Relaxed point defects in CdMgPtO4 (P1)

Each is one defect in a periodic cell, named by the atoms that it adds and removes. Nearby atoms may have rearranged, and its site needn't be the most stable one. Unless it was free, the lattice is the bulk crystal's, which may come from another functional.

One O vacancy (Cd16Mg16O63Pt16, charge +2), loosely relaxed in r2SCAN:
111
Lattice="-6.1953 -6.0535 -8.7494 0.0071 -12.395 0.0032 -6.4021 6.0606 8.7605" pbc="T T T"
O -6.477 -16.902 -6.674
O -6.49 -10.712 -6.665
Mg -7.801 -15.342 -6.414
O -6.519 -13.804 -6.367
Mg -7.814 -12.268 -6.417
Mg -7.847 -9.139 -6.43
O -6.562 -7.61 -6.397
Mg -7.844 -6.072 -6.435
Cd -4.719 -10.747 -5.456
Cd -4.72 -4.604 -5.463
O -7.89 -15.124 -4.374
O -7.929 -12.503 -4.363
O -7.916 -8.938 -4.4
Mg -6.336 -7.607 -4.369
O -7.943 -6.298 -4.378
Pt -9.448 -13.828 -4.261
Mg -6.294 -13.798 -4.348
Pt -3.146 -7.621 -4.31
O -4.616 -12.511 -4.21
O -4.707 -6.313 -4.192
O -4.625 -15.171 -4.141
O -4.696 -8.981 -4.113
Cd -7.95 -10.693 -3.229
Cd -7.972 -4.504 -3.232
O -6.025 -13.865 -2.259
O -3.345 -13.891 -2.298
O -9.729 -7.685 -2.251
O -9.695 -13.891 -2.219
Mg -4.74 -12.31 -2.188
O -6.066 -7.675 -2.241
O -3.412 -7.681 -2.247
Mg -4.781 -6.105 -2.211
Pt -4.761 -9.199 -2.126
Pt -11.061 -3.018 -2.075
Pt -4.731 -3.001 -2.139
O -6.111 -10.726 -1.972
O -3.413 -10.739 -1.954
O -3.413 -4.555 -1.968
O -6.117 -4.491 -1.981
O -9.722 -10.736 -1.947
O -9.741 -4.568 -1.946
Cd -7.877 -7.755 -1.166
Cd -1.545 -7.76 -1.132
Cd -7.814 -1.547 -1.121
Cd -1.585 -1.552 -1.008
O -4.778 -12.078 -0.058
O -4.795 -9.46 -0.051
O -4.812 -5.905 -0.088
O -4.787 -3.294 -0.076
O -11.075 -12.082 -0.041
O -11.08 -9.478 -0.045
O -11.087 -5.901 -0.03
O -11.09 -3.297 -0.033
Pt -9.507 -10.808 0.078
Pt -6.364 -10.792 0.076
Pt -3.201 -10.794 0.086
Pt -0.065 -10.799 0.081
Pt -9.518 -4.606 0.079
Pt -6.38 -4.611 0.062
Pt -3.209 -4.626 0.072
Pt -0.079 -4.63 0.09
O -7.925 -12.081 0.151
O -1.651 -12.072 0.159
O -7.93 -9.486 0.219
O -1.639 -9.505 0.201
O -7.945 -5.914 0.168
O -1.653 -5.922 0.161
O -1.661 -3.353 0.202
O -7.939 -3.323 0.184
Cd -4.617 -7.611 1.182
Cd -11.112 -7.635 1.409
Cd -11.153 -1.417 1.401
Cd -4.841 -1.429 1.357
O -9.348 -10.926 2.072
O -2.992 -10.825 2.075
O -6.564 -10.746 2.081
O -6.568 -4.748 2.064
O -3.011 -4.679 2.064
O -9.357 -4.546 2.074
Mg -8.102 -9.452 2.323
Mg -8.108 -6.016 2.329
Mg -7.936 -3.042 2.3
Mg -7.934 -0.037 2.301
O -9.157 -7.733 2.391
O -9.325 -1.538 2.45
O -6.637 -1.547 2.358
O -3.033 -1.549 2.444
O -3.045 -7.765 2.496
Cd -4.759 -4.71 3.304
Cd -4.757 1.46 3.29
O -7.873 -9.056 4.264
O -7.912 -6.455 4.287
O -8.009 -2.888 4.335
Pt -9.468 -7.762 4.419
Pt -3.265 -1.567 4.446
Mg -6.43 -1.547 4.389
O -8.036 -0.228 4.357
O -4.846 -6.485 4.561
O -4.813 -2.934 4.635
O -4.817 -0.244 4.571
O -4.815 -9.127 4.664
Mg -6.415 -7.754 4.698
Cd -8.05 -4.639 5.517
Cd -8.048 1.569 5.507
O -6.179 -1.629 6.495
Mg -4.854 -6.25 6.615
Pt -4.875 -3.151 6.633
Mg -4.9 -0.068 6.577
O -6.166 4.582 6.652
O -6.226 -4.673 6.788
O -6.237 1.535 6.801

One Mg vacancy (Cd16Mg15O64Pt16, charge -2), loosely relaxed in r2SCAN:
111
Lattice="-6.1953 -6.0535 -8.7494 0.0071 -12.395 0.0032 -6.4021 6.0606 8.7605" pbc="T T T"
Pt -6.25 -16.849 -8.656
O -6.451 -16.883 -6.656
O -6.478 -10.716 -6.682
Mg -7.822 -15.32 -6.428
O -6.544 -13.789 -6.359
Mg -7.848 -12.266 -6.437
O -6.624 -7.621 -6.449
Mg -7.84 -6.058 -6.441
Cd -4.665 -10.805 -5.511
Cd -4.638 -4.537 -5.418
O -4.703 -6.446 -4.559
O -7.944 -8.947 -4.451
O -7.909 -15.135 -4.394
O -7.943 -12.476 -4.371
Pt -3.143 -7.662 -4.358
Mg -6.32 -7.593 -4.36
O -7.947 -6.286 -4.394
Mg -6.335 -13.785 -4.332
Pt -3.136 -13.822 -4.294
O -4.688 -12.496 -4.185
O -4.68 -9.041 -4.175
O -4.704 -15.161 -4.089
Cd -7.944 -10.657 -3.218
Cd -7.926 -4.512 -3.208
O -6.151 -7.851 -2.369
O -3.396 -7.778 -2.348
O -9.71 -13.881 -2.227
O -3.384 -13.859 -2.246
O -6.085 -13.825 -2.242
Mg -4.763 -12.306 -2.179
Pt -4.761 -9.225 -2.173
O -9.694 -7.679 -2.228
Pt -4.78 -2.979 -2.085
O -6.128 -10.756 -1.971
O -3.395 -10.772 -1.949
O -9.726 -10.747 -1.94
O -9.738 -4.547 -1.941
O -6.213 -4.359 -1.901
O -3.419 -4.438 -1.912
Cd -1.626 -7.733 -1.175
Cd -7.78 -7.702 -1.107
Cd -7.853 -1.576 -1.102
Cd -1.556 -1.563 -1.097
O -4.764 -12.084 -0.061
O -4.777 -9.475 -0.09
O -11.074 -12.085 -0.023
O -11.067 -9.469 -0.032
O -11.084 -5.902 -0.043
O -11.095 -3.283 -0.035
O -4.788 -3.253 -0.025
Pt -9.488 -10.8 0.095
Pt -6.353 -10.8 0.072
Pt -3.19 -10.792 0.072
O -1.663 -5.903 0.134
O -4.801 -5.839 0.06
Pt -9.508 -4.603 0.094
Pt -6.362 -4.581 0.101
Pt -3.227 -4.602 0.073
Pt -0.08 -4.617 0.069
O -7.926 -12.091 0.157
O -1.63 -12.08 0.155
O -7.926 -9.508 0.193
O -1.628 -9.497 0.19
O -7.932 -5.882 0.164
O -7.966 -3.301 0.219
O -1.636 -3.324 0.178
Cd -4.849 -7.605 1.336
Cd -11.149 -7.617 1.403
Cd -4.857 -1.406 1.36
Cd -11.152 -1.351 1.531
O -9.265 -10.833 2.083
O -6.546 -10.847 2.079
O -2.981 -10.825 2.072
O -9.277 -4.66 2.082
O -6.569 -4.665 2.119
O -2.99 -4.658 2.083
Mg -7.911 -9.28 2.325
Mg -7.911 -6.22 2.323
Mg -7.899 -3.091 2.331
Mg -1.668 -3.089 2.287
Mg -7.921 -0.022 2.309
O -6.627 -7.764 2.387
O -9.261 -1.573 2.387
O -6.622 -1.547 2.392
O -9.314 -7.749 2.454
O -3.036 -7.748 2.459
O -3.055 -1.526 2.451
Cd -4.757 -4.725 3.279
Cd -4.756 1.481 3.282
O -8 -9.095 4.365
Mg -6.42 -7.754 4.407
O -8.017 -6.444 4.376
O -7.947 -2.901 4.367
Mg -6.422 -1.544 4.412
O -8.036 -0.25 4.359
Pt -3.256 -7.76 4.464
Pt -3.263 -1.56 4.454
O -4.802 -9.128 4.648
O -4.808 -6.435 4.594
O -4.81 -0.225 4.593
O -4.804 -2.928 4.652
Cd -8.048 -4.642 5.531
Cd -8.145 1.522 5.541
O -6.173 -7.813 6.518
O -6.169 -1.614 6.536
Mg -4.878 -6.258 6.6
Mg -4.882 -0.058 6.594
Pt -4.878 3.047 6.649
Pt -4.858 -3.141 6.652
O -6.212 -4.661 6.803
O -6.24 1.534 6.779

One Mg vacancy (Cd16Mg15O64Pt16, charge -1, atomic moments summing to 0.9 μB), loosely relaxed in r2SCAN:
111
Lattice="-6.1953 -6.0535 -8.7494 0.0071 -12.395 0.0032 -6.4021 6.0606 8.7605" pbc="T T T"
O -6.446 -16.889 -6.661
O -6.47 -10.707 -6.683
Mg -7.838 -9.131 -6.452
Mg -7.82 -15.32 -6.428
O -6.541 -13.79 -6.364
Mg -7.839 -12.261 -6.434
O -6.568 -7.604 -6.395
Mg -7.83 -6.059 -6.433
Cd -4.662 -10.81 -5.507
Cd -4.642 -4.521 -5.448
O -4.665 -6.418 -4.456
O -7.906 -15.131 -4.392
O -7.939 -12.477 -4.371
O -7.935 -8.944 -4.436
O -7.942 -6.288 -4.384
Mg -6.331 -13.786 -4.338
Pt -3.141 -13.824 -4.295
Mg -6.334 -7.602 -4.328
Pt -3.167 -7.646 -4.327
O -4.691 -12.496 -4.18
O -4.692 -9.032 -4.161
O -4.704 -15.172 -4.092
Cd -7.948 -10.666 -3.218
Cd -7.938 -4.505 -3.211
O -6.122 -7.823 -2.332
O -3.354 -7.811 -2.344
O -9.712 -13.883 -2.234
O -3.389 -13.869 -2.247
O -6.076 -13.841 -2.24
Mg -4.765 -12.31 -2.174
Pt -4.755 -9.227 -2.159
O -9.701 -7.684 -2.236
Pt -4.775 -2.987 -2.087
O -6.125 -10.738 -1.965
O -3.398 -10.779 -1.945
O -9.729 -10.745 -1.943
O -9.74 -4.551 -1.946
O -6.208 -4.363 -1.905
O -3.405 -4.43 -1.907
Cd -7.794 -7.716 -1.111
Cd -1.59 -7.725 -1.126
Cd -7.855 -1.57 -1.114
Cd -1.557 -1.56 -1.11
O -4.768 -12.088 -0.052
O -4.773 -9.482 -0.082
O -11.075 -12.09 -0.038
O -11.071 -9.475 -0.041
O -11.086 -5.905 -0.049
O -11.091 -3.285 -0.047
O -4.789 -3.249 -0.028
Pt -9.492 -10.805 0.089
Pt -6.356 -10.804 0.078
Pt -3.19 -10.802 0.078
Pt -0.057 -10.802 0.087
O -1.662 -5.89 0.141
O -4.792 -5.835 0.076
Pt -9.508 -4.609 0.087
Pt -6.356 -4.583 0.098
Pt -3.23 -4.594 0.082
Pt -0.074 -4.614 0.069
O -7.93 -12.095 0.155
O -1.627 -12.091 0.16
O -7.932 -9.514 0.194
O -1.628 -9.507 0.191
O -7.93 -5.881 0.155
O -7.965 -3.306 0.205
O -1.632 -3.318 0.181
Cd -4.848 -7.618 1.348
Cd -11.149 -7.621 1.393
Cd -11.156 -1.409 1.418
Cd -4.858 -1.406 1.383
O -9.272 -10.842 2.078
O -6.553 -10.849 2.083
O -2.975 -10.829 2.075
O -9.28 -4.652 2.076
O -6.572 -4.654 2.109
O -2.984 -4.646 2.078
Mg -7.916 -9.277 2.319
Mg -7.918 -6.218 2.315
Mg -7.916 -3.086 2.315
Mg -7.927 -0.015 2.311
O -6.634 -7.757 2.379
O -9.305 -1.559 2.429
O -6.644 -1.549 2.39
O -3.036 -1.529 2.447
O -9.32 -7.747 2.454
O -3.03 -7.741 2.455
Cd -4.754 -4.727 3.269
Cd -4.753 1.484 3.277
O -8.004 -9.091 4.357
Mg -6.423 -7.75 4.399
O -8.025 -6.441 4.372
O -8.011 -2.877 4.364
Mg -6.429 -1.541 4.406
O -8.056 -0.244 4.371
Pt -3.254 -7.759 4.457
Pt -3.262 -1.561 4.451
O -4.801 -9.126 4.64
O -4.806 -6.434 4.581
O -4.809 -2.928 4.642
O -4.814 -0.231 4.579
Cd -8.057 -4.646 5.527
Cd -8.121 1.542 5.542
O -6.172 -7.815 6.511
O -6.18 -1.621 6.517
Mg -4.88 -6.257 6.586
Pt -4.865 -3.144 6.642
Mg -4.885 -0.062 6.584
Pt -4.878 3.045 6.638
O -6.223 -4.661 6.795
O -6.239 1.53 6.777

One Cd vacancy (Cd15Mg16O64Pt16, charge -2), loosely relaxed in r2SCAN:
111
Lattice="-6.1953 -6.0535 -8.7494 0.0071 -12.395 0.0032 -6.4021 6.0606 8.7605" pbc="T T T"
Pt -6.245 -10.682 -8.674
O -6.442 -16.884 -6.653
O -6.467 -10.703 -6.67
Mg -7.824 -9.117 -6.486
Mg -7.817 -6.078 -6.49
Mg -7.812 -15.319 -6.424
O -6.539 -13.785 -6.362
Mg -7.826 -12.255 -6.433
O -6.538 -7.611 -6.369
Cd -4.654 -10.763 -5.481
Cd -4.615 -4.572 -5.441
O -7.902 -15.113 -4.386
O -7.94 -12.469 -4.377
O -7.919 -8.945 -4.421
Mg -6.328 -7.612 -4.367
O -7.935 -6.297 -4.403
Mg -6.326 -13.766 -4.338
Pt -3.166 -13.8 -4.319
Pt -3.149 -7.622 -4.321
O -4.724 -12.46 -4.164
O -4.721 -6.315 -4.206
O -4.73 -15.157 -4.129
O -4.748 -9.011 -4.114
Cd -7.968 -10.679 -3.214
Cd -7.951 -4.504 -3.25
O -3.384 -13.92 -2.267
O -9.704 -7.694 -2.251
O -6.077 -7.663 -2.252
O -3.428 -7.7 -2.262
O -9.703 -13.864 -2.234
O -6.076 -13.858 -2.234
Mg -4.734 -6.094 -2.212
Cd -1.581 -3.044 -2.229
Mg -4.736 -12.331 -2.15
Pt -4.782 -9.205 -2.117
Pt -11.038 -3.022 -2.11
Pt -4.767 -3.003 -2.132
O -9.752 -10.778 -1.955
O -6.132 -10.73 -1.956
O -6.128 -4.541 -1.973
O -3.392 -4.51 -1.968
O -3.441 -10.734 -1.934
O -9.691 -4.584 -1.936
Cd -1.567 -7.713 -1.167
Cd -7.852 -7.751 -1.108
Cd -7.858 -1.54 -1.089
O -11.054 -9.467 -0.062
O -4.784 -5.911 -0.071
O -4.78 -3.294 -0.065
O -11.094 -12.082 -0.036
O -4.77 -12.078 -0.032
O -4.809 -9.465 -0.048
O -11.05 -5.917 -0.042
O -11.056 -3.303 -0.043
O -1.637 -12.052 0.145
Pt -9.504 -10.811 0.081
Pt -6.366 -10.806 0.094
Pt -3.184 -10.791 0.097
Pt -0.082 -10.795 0.09
Pt -9.485 -4.627 0.092
Pt -6.353 -4.618 0.076
Pt -3.194 -4.62 0.066
O -1.624 -3.347 0.112
O -7.938 -12.101 0.18
O -7.941 -9.519 0.193
O -1.636 -9.477 0.197
O -7.92 -5.91 0.164
O -1.632 -5.915 0.16
O -7.927 -3.323 0.196
Cd -11.153 -7.649 1.382
Cd -4.847 -7.631 1.371
Cd -11.167 -1.431 1.364
Cd -4.849 -1.435 1.361
O -9.284 -10.823 2.063
O -6.562 -10.831 2.089
O -2.971 -10.824 2.091
O -9.27 -4.636 2.085
O -6.552 -4.646 2.079
O -2.98 -4.644 2.068
Mg -7.922 -6.211 2.316
Mg -7.918 -3.061 2.323
Mg -7.935 -9.281 2.359
O -6.638 -7.751 2.382
O -9.317 -7.722 2.425
O -9.326 -1.54 2.431
O -6.641 -1.53 2.377
O -3.031 -1.542 2.441
Mg -7.945 0.017 2.399
O -3.025 -7.732 2.457
Cd -4.747 -4.715 3.285
Cd -4.771 1.48 3.279
O -8.051 -9.076 4.368
Mg -6.436 -7.745 4.4
O -8.04 -6.42 4.354
O -8.009 -2.891 4.355
Pt -3.259 -1.566 4.44
Mg -6.475 -1.488 4.419
O -8.082 -0.231 4.412
Pt -3.256 -7.746 4.463
O -4.778 -9.129 4.642
O -4.823 -6.432 4.589
O -4.82 -2.921 4.627
O -4.797 -0.235 4.572
Cd -8.082 -4.653 5.546
O -6.157 -1.622 6.516
O -6.214 4.483 6.52
Mg -4.964 -6.303 6.611
Pt -4.868 -3.157 6.631
Mg -4.892 -0.05 6.572
O -6.242 -4.651 6.794
O -6.212 1.538 6.792

One Cd vacancy (Cd15Mg16O64Pt16, charge -1, atomic moments summing to 0.9 μB), loosely relaxed in r2SCAN:
111
Lattice="-6.1953 -6.0535 -8.7494 0.0071 -12.395 0.0032 -6.4021 6.0606 8.7605" pbc="T T T"
Pt -6.243 -10.678 -8.666
O -6.451 -16.887 -6.652
O -6.465 -10.698 -6.662
Mg -7.823 -9.113 -6.476
Mg -7.825 -6.079 -6.482
Mg -7.818 -15.318 -6.415
O -6.537 -13.784 -6.356
Mg -7.826 -12.252 -6.425
O -6.532 -7.605 -6.352
Cd -4.654 -10.771 -5.49
Cd -4.633 -4.558 -5.466
O -7.903 -15.111 -4.379
O -7.941 -12.471 -4.369
O -7.912 -8.941 -4.41
Mg -6.33 -7.605 -4.359
O -7.937 -6.297 -4.393
Mg -6.328 -13.766 -4.337
Pt -3.165 -13.809 -4.32
Pt -3.139 -7.605 -4.319
O -4.695 -12.462 -4.164
O -4.682 -6.307 -4.2
O -4.716 -15.162 -4.128
O -4.676 -8.983 -4.12
Cd -7.969 -10.68 -3.212
Cd -7.956 -4.5 -3.244
O -3.377 -13.92 -2.269
O -6.058 -7.658 -2.262
O -3.4 -7.684 -2.259
O -9.712 -13.867 -2.237
O -6.064 -13.855 -2.241
O -9.71 -7.695 -2.247
Mg -4.732 -6.087 -2.188
Cd -1.579 -3.013 -2.195
Mg -4.727 -12.329 -2.143
Pt -4.763 -9.198 -2.118
Pt -4.761 -3.003 -2.13
O -9.756 -10.773 -1.957
O -6.114 -10.717 -1.971
O -6.123 -4.537 -1.973
O -3.383 -4.506 -1.965
O -3.432 -10.73 -1.929
O -9.699 -4.582 -1.938
Cd -7.845 -7.746 -1.125
Cd -1.552 -7.719 -1.113
Cd -7.859 -1.55 -1.123
O -11.057 -9.471 -0.061
O -4.811 -9.459 -0.058
O -4.783 -5.908 -0.061
O -4.781 -3.284 -0.063
O -11.095 -12.081 -0.039
O -4.774 -12.078 -0.029
O -11.052 -5.916 -0.043
O -11.057 -3.302 -0.046
Pt -9.503 -10.81 0.07
Pt -6.367 -10.8 0.077
Pt -3.184 -10.793 0.103
Pt -0.087 -10.798 0.092
Pt -9.487 -4.624 0.087
Pt -6.35 -4.612 0.077
Pt -3.194 -4.612 0.073
O -1.622 -3.343 0.125
O -7.936 -12.104 0.155
O -1.641 -12.057 0.152
O -7.942 -9.515 0.178
O -1.638 -9.484 0.21
O -7.918 -5.906 0.158
O -1.633 -5.906 0.171
O -7.926 -3.318 0.191
Cd -11.187 -1.437 1.339
Cd -11.158 -7.648 1.374
Cd -4.852 -7.63 1.382
Cd -4.858 -1.428 1.374
O -9.288 -10.828 2.057
O -6.566 -10.838 2.075
O -2.977 -10.826 2.095
O -9.272 -4.639 2.08
O -6.553 -4.641 2.079
O -2.978 -4.639 2.072
Mg -7.938 -9.285 2.339
Mg -7.927 -6.214 2.305
Mg -7.929 -3.073 2.311
Mg -7.952 0.019 2.324
O -6.646 -7.757 2.396
O -9.323 -7.73 2.426
O -9.342 -1.54 2.435
O -6.66 -1.527 2.415
O -3.039 -1.544 2.447
O -3.027 -7.729 2.458
Cd -4.744 -4.727 3.281
Cd -4.776 1.478 3.279
O -8.057 -6.425 4.348
O -8.081 -9.096 4.366
Mg -6.428 -7.746 4.402
O -8.047 -2.901 4.353
Pt -3.259 -1.568 4.446
Mg -6.438 -1.53 4.431
O -8.108 -0.253 4.364
Pt -3.259 -7.747 4.463
O -4.782 -9.133 4.639
O -4.827 -6.435 4.588
O -4.815 -2.933 4.629
O -4.806 -0.242 4.571
Cd -8.074 -4.675 5.563
O -6.173 -1.627 6.51
O -6.22 4.484 6.511
Mg -4.964 -6.304 6.61
Pt -4.87 -3.159 6.633
Mg -4.896 -0.052 6.575
Pt -4.85 3.029 6.636
O -6.244 -4.654 6.797
O -6.223 1.536 6.794

One Pt vacancy (Cd16Mg16O64Pt15, charge -4), loosely relaxed in r2SCAN:
111
Lattice="-6.1953 -6.0535 -8.7494 0.0071 -12.395 0.0032 -6.4021 6.0606 8.7605" pbc="T T T"
O -6.488 -16.881 -6.663
O -6.458 -10.693 -6.708
Mg -7.837 -15.29 -6.462
Mg -7.828 -9.122 -6.458
Mg -7.839 -6.081 -6.46
O -6.532 -13.768 -6.376
Mg -7.831 -12.246 -6.449
O -6.532 -7.605 -6.386
Cd -4.66 -10.771 -5.476
Cd -4.731 -4.59 -5.421
O -7.908 -15.111 -4.424
O -7.952 -12.44 -4.393
O -7.912 -8.97 -4.428
Mg -6.332 -7.645 -4.352
O -7.913 -6.297 -4.394
Mg -6.344 -13.75 -4.348
Pt -3.183 -13.745 -4.298
Pt -3.176 -7.691 -4.284
Pt -9.435 -7.627 -4.304
O -4.758 -12.455 -4.167
O -4.717 -6.339 -4.174
O -4.719 -15.144 -4.135
O -4.761 -9.017 -4.145
Cd -7.955 -4.484 -3.26
Cd -7.894 -10.674 -3.124
O -6.102 -13.905 -2.251
O -3.437 -13.87 -2.274
O -9.684 -13.878 -2.25
O -9.676 -7.69 -2.243
O -6.073 -7.688 -2.235
O -3.4 -7.68 -2.236
Mg -4.751 -6.136 -2.178
Mg -4.84 -12.274 -2.104
O -6.062 -10.721 -2.096
Pt -4.765 -9.238 -2.111
Pt -4.76 -3.007 -2.143
O -3.396 -10.747 -1.971
O -9.718 -4.543 -1.975
O -6.109 -4.544 -2.003
O -3.381 -4.532 -2.018
O -9.723 -10.745 -1.898
Cd -1.551 -7.746 -1.148
Cd -1.603 -1.521 -1.147
Cd -7.792 -7.972 -1.047
Cd -7.826 -1.382 -1.014
O -4.442 -12.292 -0.154
O -11.139 -12.129 -0.056
O -11.12 -9.416 -0.064
O -4.589 -9.412 -0.115
O -11.078 -5.896 -0.075
O -4.762 -5.901 -0.076
O -11.07 -3.282 -0.063
O -4.772 -3.291 -0.085
Pt -3.19 -4.604 0.028
Pt -0.057 -4.604 0.043
Pt -3.164 -10.81 0.05
Pt -0.064 -10.792 0.085
O -7.924 -5.911 0.111
O -1.624 -5.893 0.123
Pt -9.485 -4.616 0.056
Pt -6.352 -4.617 0.05
O -1.584 -12.122 0.161
Pt -9.548 -10.813 0.167
O -1.602 -9.45 0.202
O -7.923 -3.325 0.151
O -1.626 -3.309 0.153
O -8.191 -9.41 0.382
O -8.247 0.133 0.358
Cd -4.867 -7.77 1.278
Cd -4.89 -1.276 1.349
Cd -11.126 -7.648 1.368
Cd -11.12 -1.403 1.376
O -9.283 -4.65 2.047
O -2.983 -4.633 2.027
O -2.974 -10.835 2.062
O -6.56 -4.65 2.052
O -9.388 -10.84 2.153
Mg -7.921 -6.219 2.283
Mg -7.928 -3.081 2.294
Mg -7.92 -9.298 2.357
O -6.616 -7.718 2.387
O -3.045 -7.701 2.439
O -6.639 -1.58 2.385
O -3.039 -1.554 2.444
Mg -7.952 0.006 2.352
O -9.332 -7.683 2.475
O -9.34 -1.602 2.487
O -6.852 1.542 2.947
Cd -4.816 1.487 3.119
Cd -4.745 -4.726 3.242
O -8.006 -2.923 4.337
O -8.055 -8.932 4.418
Mg -6.419 -7.724 4.391
Pt -3.256 -7.734 4.446
O -8.041 -6.382 4.357
Mg -6.407 -1.545 4.381
O -8.071 -0.371 4.449
O -4.761 -0.234 4.548
O -4.777 -9.109 4.626
O -4.805 -6.404 4.593
O -4.781 -2.944 4.624
Cd -7.926 1.559 5.252
Cd -8.043 -4.632 5.555
O -6.167 -7.811 6.507
O -6.154 -1.612 6.484
Mg -4.857 -0.058 6.543
Mg -4.858 -6.257 6.611
Pt -4.847 -3.143 6.64
Pt -4.856 3.061 6.615
O -6.214 -4.659 6.797
O -6.217 1.538 6.752

One Pt vacancy (Cd16Mg16O64Pt15, charge -3, atomic moments summing to 0.9 μB), loosely relaxed in r2SCAN:
111
Lattice="-6.1953 -6.0535 -8.7494 0.0071 -12.395 0.0032 -6.4021 6.0606 8.7605" pbc="T T T"
O -6.488 -16.884 -6.663
O -6.46 -10.694 -6.707
Mg -7.839 -15.294 -6.457
Mg -7.83 -9.124 -6.457
Mg -7.842 -6.079 -6.457
O -6.54 -13.773 -6.376
Mg -7.833 -12.249 -6.45
O -6.537 -7.603 -6.387
Cd -4.662 -10.772 -5.482
Cd -4.73 -4.59 -5.422
O -7.91 -15.114 -4.421
O -7.949 -12.447 -4.392
O -7.908 -8.963 -4.425
Mg -6.332 -7.638 -4.355
O -7.915 -6.296 -4.39
Mg -6.345 -13.758 -4.349
Pt -3.184 -13.748 -4.296
Pt -3.175 -7.693 -4.286
Pt -9.434 -7.626 -4.301
O -4.757 -12.458 -4.172
O -4.714 -6.34 -4.175
O -4.716 -15.147 -4.135
O -4.761 -9.019 -4.135
Cd -7.959 -4.484 -3.256
Cd -7.909 -10.677 -3.153
O -3.433 -13.87 -2.273
O -9.686 -13.877 -2.246
O -6.096 -13.899 -2.249
O -9.679 -7.689 -2.238
O -6.07 -7.693 -2.228
O -3.403 -7.693 -2.239
Mg -4.75 -6.132 -2.18
Mg -4.831 -12.284 -2.106
O -6.054 -10.705 -2.121
Pt -11.038 -9.2 -2.105
Pt -4.762 -9.237 -2.108
Pt -4.76 -3.008 -2.142
O -3.399 -10.748 -1.975
O -9.722 -4.544 -1.972
O -6.109 -4.542 -2.002
O -3.383 -4.533 -2.018
O -9.709 -10.747 -1.897
Cd -7.806 -7.915 -1.057
Cd -1.549 -7.744 -1.145
Cd -1.598 -1.527 -1.146
Cd -7.832 -1.423 -1.033
O -4.454 -12.278 -0.144
O -11.101 -9.434 -0.052
O -4.561 -9.383 -0.127
O -11.079 -5.896 -0.074
O -4.764 -5.901 -0.078
O -11.072 -3.282 -0.063
O -4.774 -3.291 -0.084
O -11.115 -12.111 -0.042
Pt -3.168 -10.809 0.047
Pt -3.191 -4.605 0.029
Pt -0.059 -4.606 0.045
Pt -0.063 -10.791 0.088
O -7.928 -5.909 0.116
O -1.627 -5.893 0.122
Pt -9.491 -4.615 0.059
Pt -6.352 -4.616 0.051
O -1.592 -12.116 0.157
Pt -9.522 -10.814 0.163
O -1.601 -9.46 0.196
O -7.926 -3.326 0.156
O -1.628 -3.311 0.154
O -8.248 0.142 0.333
O -8.205 -9.408 0.363
Cd -4.868 -7.741 1.296
Cd -4.879 -1.302 1.346
Cd -11.138 -7.635 1.373
Cd -11.129 -1.415 1.381
O -9.284 -4.649 2.049
O -2.984 -4.635 2.027
O -9.375 -10.841 2.147
O -2.979 -10.833 2.056
O -6.56 -4.652 2.052
Mg -7.925 -6.213 2.29
Mg -7.926 -3.083 2.296
Mg -7.924 -9.293 2.368
O -6.628 -7.723 2.383
O -3.047 -7.706 2.442
O -6.639 -1.577 2.378
O -3.038 -1.554 2.45
Mg -7.947 -0.002 2.358
O -9.338 -7.685 2.472
O -9.339 -1.597 2.482
O -6.847 1.543 2.916
Cd -4.808 1.483 3.136
Cd -4.746 -4.724 3.243
O -8.006 -2.922 4.336
O -8.056 -8.936 4.42
Mg -6.419 -7.721 4.394
Pt -3.257 -7.737 4.448
O -8.045 -6.384 4.36
Mg -6.405 -1.551 4.38
O -8.069 -0.37 4.446
O -4.781 -9.109 4.627
O -4.804 -6.404 4.592
O -4.779 -2.946 4.633
O -4.765 -0.238 4.551
Cd -7.936 1.558 5.261
Cd -8.035 -4.632 5.556
O -6.164 -7.808 6.512
O -6.152 -1.622 6.489
Mg -4.862 -0.057 6.545
Mg -4.857 -6.256 6.608
Pt -4.857 3.06 6.616
O -6.207 -4.661 6.801
O -6.22 1.54 6.753
